Relaxed surfaces of Ta3W2Au4 (I4/mmm)

Miller indices refer to the conventional cell with roughly a = 3.3 Å, c = 29.1 Å. A slab's termination, or an adsorbate's site, needn't be the most stable one. Unless it was free, the lattice is the bulk crystal's, which may come from another functional.

A (110) slab (16 Au, 12 Ta and 8 W atoms), relaxed in RPBE:
36
Lattice="4.7406 0 0 -2.3703 14.2968 0 0 0 22.011" pbc="T T F"
Au 2.369 4.549 7.176
Au 0.001 9.748 7.176
Au 0 6.242 7.29
Au 2.371 8.055 7.29
W 2.369 1.577 7.629
Ta -0.001 3.031 7.577
Ta 2.371 11.266 7.577
W 0.001 12.72 7.629
Ta 0 0 7.651
Ta 2.37 3.176 9.729
Au 2.37 6.335 9.696
Au 0 7.961 9.696
Ta 0 11.12 9.729
Ta 2.37 0 9.85
Au 0 4.755 9.841
Au 2.37 9.542 9.841
W 0 1.663 9.877
W 2.371 12.634 9.877
W 2.37 1.663 12.134
W 0 12.634 12.134
Ta 0 0 12.161
Au 2.37 4.755 12.17
Au 0 9.542 12.17
Ta 0 3.176 12.281
Au 0 6.335 12.315
Au 2.37 7.961 12.315
Ta 2.37 11.12 12.281
Ta 2.37 0 14.36
W -0.001 1.577 14.382
Ta 2.369 3.031 14.434
Ta 0.001 11.266 14.434
W 2.372 12.72 14.382
Au 2.37 6.242 14.72
Au 0 8.055 14.72
Au -0.001 4.549 14.835
Au 2.371 9.748 14.835

A (110) slab with O added as an adsorbate (32 Au, 1 O, 24 Ta and 16 W atoms), relaxed in RPBE with the first 36 atoms held:
73
Lattice="9.4813 0 0 -2.3703 14.2968 0 0 0 22.011" pbc="T T F"
Au 2.369 4.549 5.926
Au 7.11 4.549 5.926
Au 0.001 9.748 5.926
Au 4.741 9.748 5.926
Au 0 6.242 6.04
Au 4.74 6.242 6.04
Au 2.371 8.055 6.04
Au 7.111 8.055 6.04
Ta -0.001 3.031 6.327
Ta 4.74 3.031 6.327
Ta 2.371 11.266 6.327
Ta 7.112 11.266 6.327
Ta 0 0 6.401
Ta 4.741 0 6.401
W 2.369 1.577 6.379
W 7.11 1.577 6.379
W 0.001 12.72 6.379
W 4.742 12.72 6.379
Au 2.37 6.335 8.446
Au 7.111 6.335 8.446
Au 0 7.961 8.446
Au 4.741 7.961 8.446
Ta 2.37 3.176 8.479
Ta 7.111 3.176 8.479
Ta 0 11.12 8.479
Ta 4.741 11.12 8.479
Ta 2.37 0 8.6
Ta 7.111 0 8.6
W 0 1.663 8.627
W 4.74 1.663 8.627
Au 0 4.755 8.591
Au 4.741 4.755 8.591
Au 2.37 9.542 8.591
Au 7.111 9.542 8.591
W 2.371 12.634 8.627
W 7.111 12.634 8.627
Ta 4.735 0.003 10.907
W 2.376 1.669 10.914
W 7.105 1.663 10.872
Au 2.387 4.748 10.938
Au 7.134 4.759 10.906
Au 0.006 9.544 10.919
Au 4.741 9.539 10.911
W 0.001 12.645 10.881
W 4.737 12.628 10.881
Ta 7.1 14.295 10.913
Ta 0.032 3.177 11.05
Ta 4.752 3.195 11.018
Au 0.017 6.355 11.025
Ta 2.369 11.126 11.026
Ta 7.11 11.118 11.037
Au 4.755 6.329 11.071
Au 2.383 7.961 11.074
Au 7.114 7.971 11.079
W -0.129 1.57 13.133
W 4.807 1.607 13.114
W 2.37 12.728 13.133
W 7.074 12.706 13.123
Ta 4.729 14.291 13.114
Ta 2.368 0 13.172
Ta 7.128 3.074 13.175
Ta 4.737 11.238 13.182
Ta 0.002 11.281 13.168
Ta 2.461 3.034 13.285
Au 0.023 4.612 13.516
Au 2.401 6.233 13.486
Au 7.108 6.238 13.482
Au 0.007 8.051 13.456
Au 4.746 8.06 13.475
Au 4.755 4.575 13.613
Au 2.364 9.751 13.585
Au 7.123 9.75 13.596
O 1.585 1.616 14.337
